Relaxed structures: amorphous SiO2/HfO2 with an oxide layer of 50% In and 50% W

Each slab has the added oxide between SiO2 below and HfO2 above. Learned potentials melted, quenched and relaxed it. DFT then relaxed only its middle, for up to 12 steps.

A slab (Hf24In4O114Si24W4), relaxed in r2SCAN:
170
Lattice="10.5 0 0 0 10.5 0 0 0 31" pbc="T T F"
O 4.485 0.013 5.328
O 4.401 7.62 5.391
O 4.502 2.638 5.874
Si 3.951 9.093 5.927
O 2.312 8.982 5.968
O 3.802 5.15 6.07
Si 5.057 1.201 6.325
O 6.688 1.162 6.49
O 2.048 3.235 6.702
Si 3.596 3.694 6.718
Si 4.222 6.594 6.671
O 0.42 6.954 7.105
Si 1.615 8.083 7.177
O 10.227 4.294 7.328
O 8.996 0.065 7.377
O 5.656 6.439 7.414
O 4.698 9.013 7.391
O 8.428 6.353 7.603
O 2.917 7.122 7.586
Si 7.608 0.792 7.806
O 4.47 0.941 7.842
Si 0.862 3.185 7.803
Si 9.959 5.845 7.844
O 0.477 1.61 7.985
O 0.916 9.347 7.978
Si 10.395 0.1 8.239
O 4.059 3.789 8.266
Si 6.963 6.134 8.306
Si 5.059 10.08 8.538
O 6.933 4.547 8.596
O 8.03 2.126 8.677
O 6.671 10.283 8.705
O 1.39 3.783 9.229
Si 4.42 2.698 9.366
O 10.392 5.884 9.412
Si 7.371 3.307 9.566
O 6.752 7.075 9.556
O 9.958 0.016 9.811
O 4.118 9.803 9.768
O 5.886 2.658 9.923
Si 0.95 4.955 10.232
O 3.369 2.199 10.41
O 8.034 8.98 10.691
O 8.295 3.613 10.842
O 2.223 5.632 11.021
Si 6.929 7.868 10.953
Si 9.352 9.803 11.178
O 5.517 8.478 11.397
Si 4.298 9.507 11.384
O 0.32 4.416 11.629
O 10.432 8.652 11.61
O 4.716 0.488 11.933
Si 3.737 1.785 12.008
O 7.3 6.738 12.014
O 2.975 9.114 12.146
O 8.958 0.247 12.39
Si 8.601 3.712 12.5
Si 1.478 5.307 12.506
O 4.626 2.955 12.627
O 2.374 1.446 12.76
O 9.003 5.163 13.048
O 7.094 3.455 13.06
O 0.967 6.695 13.092
Si 0.072 8.033 13.105
O 9.627 2.669 13.257
Si 8.138 6.463 13.358
O 2.09 4.353 13.62
O 9.102 7.688 13.699
Si 5.771 2.866 13.812
Hf 2.324 10.109 13.829
O 6.267 1.32 14.081
O 6.096 8.603 14.141
O 0.705 9.113 14.084
In 8.406 1.191 14.174
In 1.017 2.842 14.42
O 4.213 6.418 14.396
O 7.103 6.115 14.544
O 3.635 9.378 15.024
O 5.146 3.472 15.133
W 5.646 7.134 15.08
O 1.717 1.036 15.226
In 5.772 10.273 15.412
O 8.16 3.093 15.584
O 7.882 10.448 15.756
In 3.95 4.757 16.139
O 10.002 5.279 16.088
O 0.024 2.5 16.288
O 10.292 10.081 16.503
O 4.309 0.643 16.613
O 5.575 6.027 16.65
O 5.433 8.406 16.63
O 2.068 4.678 16.746
O 2.162 7.507 16.722
O 8.148 8.057 16.805
W 9.042 3.916 16.877
Si 8.753 9.555 16.867
W 0.952 0.99 17.141
Hf 3.401 8.904 17.08
Hf 0.758 6.303 17.504
O 7.922 5.12 17.72
O 6.33 1.881 17.786
O 2.366 2.103 17.767
W 4.636 1.865 17.967
O 2.046 10.112 17.968
Hf 6.79 6.994 18.09
O 4.196 3.683 18.163
O 8.661 2.794 18.387
O 0.093 4.364 18.39
O 8.661 10.068 18.393
O 0.115 1.26 18.639
O 10.109 7.46 18.644
Hf 2.117 3.934 18.893
O 2.119 5.945 19.072
O 3.856 8.648 19.075
O 6.841 8.713 19.208
O 5.264 6.583 19.326
O 4.333 0.802 19.352
Hf 8.764 1.143 19.708
Hf 8.891 4.41 19.881
O 7.797 6.331 19.888
Hf 8.884 8.309 19.986
Hf 2.641 10.082 20.106
Hf 3.407 7.004 20.284
O 6.919 1.006 20.412
O 1.882 3.408 20.794
O 7.082 3.901 20.833
O 4.107 5.045 20.763
O 1.885 8.415 20.841
Hf 6.041 9.789 20.768
O 9.629 10.059 20.791
O 9.57 2.594 20.864
O 10.228 5.318 20.859
Hf 6.082 5.569 20.952
O 1.712 0.714 21.413
O 4.461 2.376 21.541
O 7.246 8.476 21.609
O 4.16 10.077 21.55
O 9.699 7.648 21.776
O 4.213 7.407 22.077
Hf 0.633 2.39 22.181
Hf 3.419 3.972 22.352
Hf 6.103 2.244 22.545
Hf 0.209 9.362 22.599
Hf 0.316 5.916 22.663
O 6.787 6.081 22.712
O 6.892 0.294 22.774
O 2.347 5.665 22.919
Hf 3.251 0.574 23.154
O 10.441 3.998 23.2
Hf 8.113 7.617 23.235
O 10.399 0.831 23.296
O 2.498 2.502 23.326
O 5.132 4.126 23.428
O 7.92 2.705 23.492
O 1.965 9.629 23.457
O 0.879 7.54 23.705
Hf 2.97 7.698 23.709
O 9.176 6.039 23.941
O 9.055 9.296 23.852
O 4.967 1.316 23.978
Hf 8.689 0.955 24.412
O 4.087 9.43 24.409
Hf 6.006 9.881 24.391
Hf 5.774 5.839 24.451
Hf 8.813 4.082 24.626
O 6.572 7.91 24.561
O 4.02 6.57 24.953
O 7.159 4.84 25.425
O 9.411 2.426 25.531
O 7.247 0.263 25.581

A slab (Hf24In4O114Si24W4), relaxed in r2SCAN:
170
Lattice="10.5 0 0 0 10.5 0 0 0 30" pbc="T T F"
O 0.985 2.749 5.295
O 1.237 5.369 5.422
O 4.037 5.784 5.493
O 2.299 7.861 5.647
O 2.121 0.061 5.669
O 10.129 0.573 5.67
O 9.185 4.072 5.878
Si 1.067 1.28 6.004
Si 0.334 4.105 5.992
O 6.572 4.59 5.981
Si 2.515 6.272 5.97
O 6.233 7.219 6.041
O 8.583 8.67 5.974
O 7.373 2.01 6.057
Si 5.492 5.781 6.307
Si 7.741 3.559 6.508
Si 1.964 9.177 6.544
O 6.373 9.893 6.514
Si 9.562 9.841 6.582
Si 7.108 8.425 6.673
Si 7.122 0.737 7.072
O 0.416 9.106 7.094
O 8.574 0.166 7.599
O 1.441 1.63 7.573
O 0.587 4.054 7.593
O 2.531 6.176 7.587
O 5.068 5.57 7.867
O 2.905 9.26 7.87
O 3.155 3.699 8.137
O 7.752 3.458 8.164
O 7.347 8.009 8.233
O 6.284 1.317 8.328
Si 1.657 3.068 8.309
Si 3.575 5.255 8.422
Si 6.896 2.545 9.2
Si 2.401 9.037 9.428
O 9.337 8.98 9.589
O 1.348 7.768 9.681
Si 8.06 7.991 9.677
O 1.355 3.027 9.864
O 3.535 5.695 9.946
O 5.752 3.418 9.967
O 1.258 10.088 10.039
O 8.697 6.564 10.156
O 7.85 1.944 10.366
Si 0.245 8.809 10.366
O 3.64 8.938 10.477
O 6.989 8.394 10.804
O 9.87 4.39 10.954
Si 0.833 3.728 11.2
Si 8.753 5.479 11.347
Si 5.963 3.957 11.498
O 7.239 4.954 11.526
Si 3.327 5.525 11.528
O 1.914 4.784 11.788
Si 7.468 1.553 11.903
O 10.375 8.421 11.883
O 6.663 0.182 11.992
O 4.62 4.663 12.048
Si 3.664 8.534 12.07
O 0.71 2.526 12.225
O 3.262 6.967 12.241
Si 6.665 9.095 12.228
O 6.429 2.704 12.421
O 5.161 8.694 12.648
O 8.838 1.401 12.716
O 9.174 5.962 12.884
O 2.624 9.471 12.896
Si 10.258 1.875 13.327
O 7.777 8.679 13.339
Hf 9.553 7.88 13.608
O 0.6 0.594 13.82
Si 1.627 9.87 14.119
O 9.942 2.985 14.457
O 0.636 8.663 14.519
O 4.486 3.187 14.829
In 8.751 4.752 14.752
O 7.263 3.263 15.106
O 6.713 5.681 15.12
O 2.543 10.317 15.409
O 9.136 6.856 15.472
O 5.518 0.745 15.654
O 1.685 2.597 15.695
W 5.781 4.045 15.698
O 5.673 8.396 15.841
In 3.518 1.63 15.885
O 4.458 5.529 16.138
O 3.143 7.909 16.195
O 9.344 1.385 16.547
O 9.998 4.358 16.488
O 1.622 5.771 16.499
Hf 7.17 7.166 16.519
W 0.153 2.642 16.595
O 7.794 9.156 16.718
W 5.86 9.947 16.799
W 3.17 6.36 17.068
O 0.431 8.332 17.254
O 5.722 3.482 17.384
Hf 10.216 6.341 17.425
Hf 2.209 9.341 17.383
In 9.584 9.967 17.399
O 1.111 0.588 17.51
O 8.086 5.554 17.467
O 4.25 9.835 17.602
O 3.49 2.141 17.91
O 6.55 0.281 18.34
O 0.598 2.834 18.33
O 6.071 7.257 18.287
O 3.507 5.154 18.573
O 2.641 7.543 18.654
O 9.095 7.309 18.837
O 0.578 5.452 18.988
Hf 4.551 3.356 19.195
Hf 1.959 1.577 19.264
Hf 7.848 5.105 19.39
O 2.212 10.036 19.424
O 8.671 3.437 19.516
O 9.484 10.075 19.476
O 5.937 4.772 19.719
In 9.241 1.623 20.131
O 2.683 3.458 20.124
Hf 2.145 5.357 20.115
Hf 5.754 7.322 20.203
Hf 5.911 0.115 20.261
O 4.453 1.588 20.389
O 4.552 9.012 20.433
Hf 9.098 8.359 20.452
O 7.131 8.916 20.453
Hf 2.563 8.492 20.57
O 0.657 1.529 20.812
O 3.771 6.661 20.833
O 0.733 7.429 20.848
O 7.392 1.28 20.885
O 7.644 6.582 20.852
O 2.291 5.225 22.478
O 5.8 5.23 22.474
O 9.297 5.229 22.481
O 2.293 10.473 22.477
O 5.802 10.477 22.474
O 9.303 10.476 22.47
O 2.296 2.498 22.677
O 5.798 2.501 22.667
O 9.297 2.504 22.668
O 2.306 7.75 22.673
O 5.805 7.753 22.665
O 9.308 7.751 22.673
Hf 0.544 1.383 22.96
Hf 4.048 1.386 22.962
Hf 7.55 1.385 22.956
Hf 0.554 6.634 22.967
Hf 4.054 6.637 22.96
Hf 7.554 6.636 22.961
Hf 2.296 3.969 24.062
Hf 5.8 3.971 24.056
Hf 9.297 3.969 24.062
Hf 2.306 9.219 24.062
Hf 5.807 9.219 24.057
Hf 9.307 9.222 24.058
O 0.549 0.008 24.431
O 4.051 0.01 24.43
O 7.559 0.01 24.425
O 0.548 5.258 24.439
O 4.047 5.261 24.428
O 7.545 5.262 24.434
O 0.543 2.817 24.488
O 4.051 2.821 24.487
O 7.546 2.82 24.484
O 0.559 8.066 24.494
O 4.061 8.069 24.488
O 7.554 8.069 24.486

A slab (Hf24In4O114Si24W4), relaxed in r2SCAN:
170
Lattice="10.5 0 0 0 10.5 0 0 0 30" pbc="T T F"
O 5.09 1.649 5.29
O 2.459 2.173 5.306
O 3.092 10.142 5.273
O 7.808 2.2 5.555
O 2.63 7.328 5.58
Si 3.602 1.123 5.776
O 6.095 4.151 5.817
O 10.441 2.784 5.87
O 9.418 0.23 6.034
Si 6.279 2.517 6.007
O 2.141 4.635 5.964
O 0.182 6.115 6.026
Si 3.26 8.761 6.123
Si 1.507 3.139 6.203
Si 9.194 1.832 6.332
O 4.846 8.746 6.347
Si 1.749 6.162 6.356
O 8.343 5.433 6.463
O 9.32 8.074 6.59
Si 6.777 5.261 6.807
O 6.265 6.781 6.763
O 7.219 9.412 6.885
Si 9.443 6.507 6.962
Si 8.832 9.543 6.986
Si 6.088 8.315 7.253
O 3.617 1.126 7.407
O 6.202 2.205 7.606
O 2.619 8.9 7.601
O 1.699 2.822 7.798
O 8.988 1.961 7.957
O 1.749 6.509 7.963
O 6.53 4.688 8.307
Si 3.077 2.262 8.434
O 4.138 3.494 8.534
O 9.324 9.931 8.485
O 9.465 6.393 8.593
Si 5.746 3.326 8.684
Si 2.61 7.685 8.675
O 5.972 8.357 8.886
O 3.969 6.852 8.989
Si 9.223 0.898 9.177
O 1.257 8.051 9.706
O 2.806 1.514 9.805
Si 10.447 6.914 9.798
O 0.022 0.878 10.11
O 7.882 1.026 10.088
Si 5.139 7.658 10.088
O 5.925 3.002 10.254
O 0.679 5.621 10.453
O 9.332 7.854 10.595
O 6.522 7.146 10.94
O 4.072 8.414 11.027
In 0.642 9.743 11.156
Si 2.447 1.823 11.353
O 1.453 3.136 11.422
Si 7.881 7.907 11.514
Si 7.599 0.584 11.606
O 7.418 9.474 11.643
Si 1.361 4.734 11.671
Si 5.405 2.709 11.76
O 3.89 2.222 11.991
O 2.914 5.179 11.975
O 1.969 0.485 12.084
O 6.394 1.483 12.245
O 8.948 0.894 12.477
O 5.394 4.112 12.611
O 0.978 8.239 12.578
O 0.364 5.118 12.883
O 8.569 7.394 12.882
In 3.155 8.038 12.936
Si 4.182 5.128 13.06
O 4.631 6.64 13.254
Hf 10.355 6.842 13.677
Si 9.178 1.463 13.961
O 0.224 1.902 14.119
O 8.286 2.848 14.218
O 1.925 6.73 14.38
O 3.801 9.553 14.368
O 3.557 4.581 14.517
O 8.827 5.417 14.64
O 8.58 0.435 15.026
Si 2.471 5.542 15.333
Hf 1.433 2.464 15.512
W 8.096 4.103 15.546
O 3.073 1.433 15.605
O 1.305 4.437 15.721
O 6.395 4.553 15.654
O 10.196 7.362 15.738
W 4.252 10.42 15.841
O 5.53 1.544 16.091
O 5.933 9.678 16.137
Hf 7.333 0.58 16.566
O 3.046 6.201 16.692
O 0.256 1.525 16.794
O 8.008 2.6 16.895
In 5.18 3.383 16.945
O 9.088 4.863 17.076
W 9.659 6.598 17.25
O 3.368 9.677 17.168
O 8.927 10.053 17.572
O 8.306 7.497 17.814
O 3.476 3.795 17.867
W 10.48 0.411 18.23
O 0.469 6.68 18.48
Hf 2.669 5.877 18.587
O 0.775 9.296 18.56
O 7.004 0.72 18.663
O 6.322 3.85 18.67
O 1.656 1.069 18.867
O 1.48 4.307 19.018
O 4.083 1.046 19.072
Hf 7.904 2.662 19.142
O 6.039 8.114 19.055
Hf 7.658 9.186 19.312
Hf 2.866 9.849 19.319
O 2.861 7.769 19.401
O 9.549 1.269 19.472
Hf 2.812 2.664 19.475
O 9.083 4.06 19.808
O 4.232 5.712 19.872
O 9.229 8.388 20.176
Hf 0.589 8.017 20.474
In 5.479 0.854 20.602
Hf 0.315 4.338 20.642
Hf 5.64 4.406 20.573
Hf 4.971 7.618 20.573
O 4.279 9.535 20.697
O 4.242 2.992 20.762
O 6.9 2.621 20.92
O 1.467 2.781 21.03
O 1.243 6.14 20.989
O 1.608 9.617 20.987
O 6.938 9.795 21.028
O 6.479 6.187 21.084
O 0.295 0.929 22.688
O 5.544 0.924 22.7
O 0.29 4.424 22.689
O 5.54 4.418 22.702
O 0.292 7.926 22.69
O 5.541 7.915 22.701
O 2.824 0.923 22.884
O 8.073 0.921 22.893
O 2.82 4.428 22.886
O 8.067 4.419 22.902
O 2.822 7.926 22.886
O 8.07 7.921 22.897
Hf 1.706 2.675 23.167
Hf 6.956 2.669 23.188
Hf 1.706 6.176 23.17
Hf 6.956 6.17 23.188
Hf 1.707 9.676 23.17
Hf 6.959 9.671 23.184
Hf 4.29 0.922 24.281
Hf 9.548 0.922 24.279
Hf 4.289 4.423 24.282
Hf 9.547 4.42 24.28
Hf 4.289 7.922 24.282
Hf 9.546 7.922 24.28
O 0.343 2.675 24.646
O 0.342 6.173 24.646
O 0.341 9.677 24.645
O 3.143 2.674 24.697
O 5.586 2.669 24.661
O 8.4 2.669 24.713
O 3.143 6.176 24.701
O 5.586 6.167 24.661
O 8.401 6.173 24.71
O 3.142 9.674 24.704
O 5.585 9.671 24.651
O 8.399 9.673 24.71

A slab (Hf24In4O114Si24W4), relaxed in r2SCAN:
170
Lattice="10.5 0 0 0 10.5 0 0 0 30" pbc="T T F"
O 4.387 8.602 5.245
O 2.157 7.042 5.385
O 7.006 9.18 5.41
O 1.742 9.541 5.463
O 4.971 0.527 5.655
O 9.665 8.575 5.672
Si 2.89 8.423 5.82
Si 5.517 9.542 5.962
O 5.868 2.868 6.099
O 2.182 4.626 6.125
O 10.315 5.756 6.065
O 10.125 0.453 6.193
O 7.888 6.806 6.169
Si 8.16 8.385 6.244
O 8.047 4.34 6.269
Si 0.329 9.527 6.282
O 3.144 2.26 6.408
Si 1.388 6 6.362
Si 4.702 1.822 6.566
O 0.4 2.81 6.583
Si 8.85 5.644 6.733
Si 1.938 3.24 6.887
Si 7.188 3.207 6.991
O 8.286 2.009 7.147
Si 9.874 1.693 7.164
O 3.113 8.473 7.437
O 5.635 9.435 7.575
O 8.072 8.752 7.838
O 0.643 9.047 7.82
O 1.496 6.551 7.894
O 4.987 1.571 8.159
O 8.966 5.626 8.357
Si 1.843 8.073 8.361
O 1.97 3.516 8.472
O 6.578 3.609 8.461
O 10.328 1.296 8.649
Si 6.776 9.222 8.702
Si 5.533 2.661 9.255
O 7.312 10.483 9.56
O 4.225 3.395 9.803
O 6.014 8.248 9.773
Si 2.646 3.132 9.874
O 2.118 8.201 9.931
Si 9.15 5.644 9.953
Si 0.493 1.26 10.107
O 2.099 1.611 10.143
O 0.244 5.802 10.22
O 6.258 2.092 10.573
O 8.358 6.863 10.641
O 0.156 10.313 10.704
O 8.672 4.309 10.78
Si 6.755 0.619 10.948
O 10.324 2.381 11.04
O 2.198 4.156 11.011
Si 5.542 8.598 11.299
Si 1.175 5.301 11.444
Si 2.457 8.009 11.514
O 5.51 10.218 11.45
O 4.061 8.095 11.687
Si 9.597 3.538 11.877
O 1.988 6.546 12.02
O 7.89 0.63 12.07
Si 8.224 7.462 12.146
Si 0.082 9.673 12.188
O 6.709 8.037 12.273
O 9.416 8.562 12.277
O 1.578 9.054 12.407
O 0.169 4.593 12.513
O 8.899 2.791 13.134
O 10.184 0.348 13.251
Si 8.751 1.143 13.336
O 8.454 6.402 13.343
O 3.085 6.65 14.668
O 8.059 1.034 14.761
O 5.957 3.218 14.774
O 0.254 7.15 15.086
Hf 8.868 6.539 15.261
O 7.396 8.045 15.267
O 3.842 1.165 15.72
In 7.816 2.827 15.675
O 1.21 4.591 15.721
W 1.768 6.316 15.698
O 8.863 4.647 15.864
W 4.688 2.739 15.971
O 3.623 4.056 16.267
O 9.728 10.131 16.555
O 1.994 9.615 16.669
O 5.973 9.929 16.866
In 0.077 3.499 16.973
W 6.963 8.411 16.976
In 3.933 10.126 17.211
O 1.335 1.659 17.307
O 2.063 6.986 17.312
O 5.692 7.259 17.281
O 8.665 7.375 17.267
O 5.672 2.448 17.432
O 8.925 2.372 17.406
W 0.609 10.392 17.507
O 3.708 0.828 18.948
O 7.401 8.791 18.924
O 0.493 8.988 18.895
O 3.689 8.726 19.001
O 0.386 3.526 19.064
O 0.068 0.883 19.196
O 7.142 0.896 19.212
O 3.611 6.067 19.22
O 0.17 6.277 19.187
O 3.657 3.298 19.28
O 7.154 3.4 19.345
O 7.174 6.188 19.294
Hf 1.988 7.233 19.412
Hf 8.87 7.21 19.404
Hf 1.998 2.131 19.46
Hf 5.459 2.128 19.518
Hf 8.755 2.076 19.469
In 5.327 7.196 19.471
Hf 0.186 4.758 20.728
Hf 3.702 9.927 20.679
Hf 7.166 9.962 20.668
O 1.973 0.589 20.824
Hf 3.666 4.707 20.754
Hf 7.147 4.771 20.783
Hf 0.17 9.974 20.756
O 5.376 0.577 20.907
O 8.908 0.55 20.973
O 1.905 5.832 20.979
O 8.949 5.809 20.967
O 9.03 8.524 21.017
O 9.059 3.268 21.124
O 5.387 5.757 21.078
O 1.944 8.536 21.094
O 5.486 8.579 21.09
O 1.875 3.269 21.164
O 5.41 3.264 21.202
O 0.197 4.405 22.828
O 3.697 4.406 22.829
O 7.199 4.402 22.828
O 0.205 9.656 22.823
O 3.704 9.651 22.824
O 7.198 9.655 22.826
O 0.198 1.88 23.021
O 3.7 1.878 23.015
O 7.195 1.877 23.019
O 0.194 7.129 23.022
O 3.698 7.126 23.025
O 7.202 7.125 23.016
Hf 1.948 2.995 23.308
Hf 5.447 2.997 23.31
Hf 8.946 2.995 23.31
Hf 1.947 8.242 23.307
Hf 5.451 8.243 23.308
Hf 8.947 8.245 23.307
Hf 0.199 0.407 24.408
Hf 3.7 0.407 24.406
Hf 7.197 0.409 24.41
Hf 0.193 5.657 24.413
Hf 3.695 5.657 24.415
Hf 7.198 5.659 24.412
O 1.952 1.553 24.831
O 5.446 1.558 24.837
O 8.946 1.558 24.837
O 1.945 4.361 24.783
O 5.445 4.365 24.785
O 8.945 4.365 24.783
O 1.942 6.803 24.837
O 5.45 6.806 24.835
O 8.944 6.809 24.842
O 1.952 9.611 24.779
O 5.451 9.614 24.781
O 8.952 9.618 24.775

A slab (Hf24In4O114Si24W4), relaxed in r2SCAN:
170
Lattice="10.5 0 0 0 10.5 0 0 0 30" pbc="T T F"
O 1.002 2.716 5.325
O 2.278 7.878 5.347
O 2.104 0.169 5.388
O 9.487 4.816 5.443
O 1.642 5.239 5.454
O 3.65 2.209 5.591
O 10.461 9.365 5.65
Si 2.14 1.703 5.94
Si 0.465 4.179 5.868
Si 1.547 9.244 5.929
O 4.192 6.049 6.033
O 9.032 7.354 6.033
O 7.857 9.764 5.996
O 6.905 5.936 6.091
Si 2.596 6.413 6.052
O 5.622 3.816 6.19
Si 8.516 5.862 6.304
O 6.033 1.217 6.362
Si 4.952 2.414 6.538
Si 9.152 8.893 6.462
Si 5.515 5.344 6.705
Si 6.982 0.121 7.064
O 0.287 3.91 7.458
O 1.738 9.137 7.533
O 2.01 1.713 7.576
O 2.138 6.531 7.607
O 8.753 5.523 7.868
O 6.092 9.52 7.894
O 8.085 0.843 8.048
O 4.447 2.524 8.089
O 9.304 9.105 8.097
O 5.449 5.414 8.341
Si 2.284 7.912 8.43
O 3.814 0.083 8.456
Si 3.244 1.565 8.618
Si 9.769 4.477 8.558
O 3.886 8.082 8.678
Si 4.805 9.402 8.865
Si 8.969 10.41 9.055
O 8.891 3.318 9.271
O 0.143 5.264 9.616
O 10.231 0.668 9.815
Si 5.461 5.191 9.932
O 1.611 7.808 9.892
O 2.868 1.804 10.15
O 4.09 4.413 10.375
O 6.804 4.433 10.415
O 5.256 9.573 10.384
O 8.023 10.117 10.359
Si 8.12 3.552 10.683
O 5.455 6.583 10.769
O 7.544 2.145 11.244
Si 0.114 5.154 11.216
Si 0.071 0.335 11.397
Si 1.025 7.898 11.421
O 1.573 4.517 11.533
O 0.186 9.267 11.455
Si 7.76 0.591 11.638
O 9.289 4.26 11.621
Si 2.89 1.523 11.745
Si 3.166 4.411 11.715
O 10.487 6.672 11.717
Si 5.103 9.772 11.97
O 1.32 1.133 12.056
O 3.858 0.312 12.213
Si 5.088 6.712 12.348
O 6.494 0.013 12.445
O 9.268 0.717 12.404
O 3.353 2.935 12.425
O 3.696 5.727 12.565
O 2.094 7.938 12.589
O 4.907 8.311 12.647
O 6.106 6.014 13.355
O 8.88 8.646 13.562
O 0.793 5.212 14.065
In 2.16 6.81 14.287
O 8.842 3.415 14.375
In 9.564 1.424 14.655
O 8.776 6.348 14.758
W 9.785 4.843 14.964
In 5.329 5.139 15.01
O 7.607 0.995 15.122
W 9.078 8.3 15.206
O 0.632 2.628 15.382
O 3.42 5.685 15.485
O 3.111 8.289 15.485
O 10.106 10.044 15.501
O 5.969 3.345 15.726
O 0.421 7.685 15.763
O 7.436 8.684 15.855
In 1.654 9.558 16.117
W 6.519 1.737 16.341
O 2.374 0.948 16.449
O 5.183 0.667 16.486
O 5.623 6.369 16.613
O 10.045 4.787 16.665
W 1.405 2.342 17.064
Hf 3.645 7.077 17.101
O 8.896 7.285 17.234
O 2.236 3.781 17.636
Hf 6.936 7.496 17.561
O 1.879 6.173 17.674
O 7.424 1.865 17.906
O 10.326 1.977 17.888
Hf 0.217 7.192 17.989
O 2.133 8.649 17.997
O 5.042 8.386 18.076
O 3.916 6.048 18.933
O 2.035 1.687 18.968
O 7.056 5.808 18.976
O 7.327 8.87 19.04
O 10.397 5.586 19.201
O 10.406 8.865 19.169
O 5.245 1.874 19.387
Hf 2.042 5.197 19.541
Hf 0.058 1.964 19.937
Hf 5.391 9.11 19.902
Hf 7.244 1.95 19.958
O 8.948 3.273 20.033
Hf 1.89 9.093 19.96
O 8.956 0.682 20.118
Hf 5.298 5.359 20.117
O 3.675 10.127 20.118
Hf 3.54 1.931 20.226
Hf 8.634 5.328 20.184
O 3.706 3.97 20.283
Hf 8.775 9.13 20.337
O 1.687 7.141 20.452
O 1.096 3.622 20.637
O 6.495 0.104 20.716
O 0.987 0.226 20.737
O 6.517 3.811 20.677
O 8.949 7.196 20.722
O 5.665 7.27 20.73
O 2.491 1.955 22.277
O 7.738 1.951 22.265
O 2.494 5.452 22.284
O 7.741 5.458 22.267
O 2.491 8.948 22.277
O 7.739 8.949 22.271
O 5.211 1.943 22.465
O 10.466 1.953 22.466
O 5.216 5.446 22.474
O 10.468 5.45 22.471
O 5.215 8.944 22.471
O 10.466 8.951 22.465
Hf 6.327 3.695 22.749
Hf 1.082 0.2 22.756
Hf 6.329 0.196 22.754
Hf 1.084 3.701 22.765
Hf 1.085 7.201 22.762
Hf 6.333 7.196 22.759
Hf 3.747 1.943 23.862
Hf 8.994 1.95 23.851
Hf 3.75 5.443 23.867
Hf 8.994 5.45 23.854
Hf 3.747 8.942 23.862
Hf 8.997 8.95 23.854
O 2.455 0.2 24.228
O 7.703 0.206 24.223
O 2.455 3.695 24.24
O 7.702 3.702 24.216
O 2.455 7.202 24.239
O 7.704 7.201 24.233
O 4.898 0.192 24.287
O 10.144 0.2 24.279
O 4.898 3.69 24.284
O 10.142 3.699 24.286
O 4.898 7.192 24.289
O 10.144 7.202 24.28
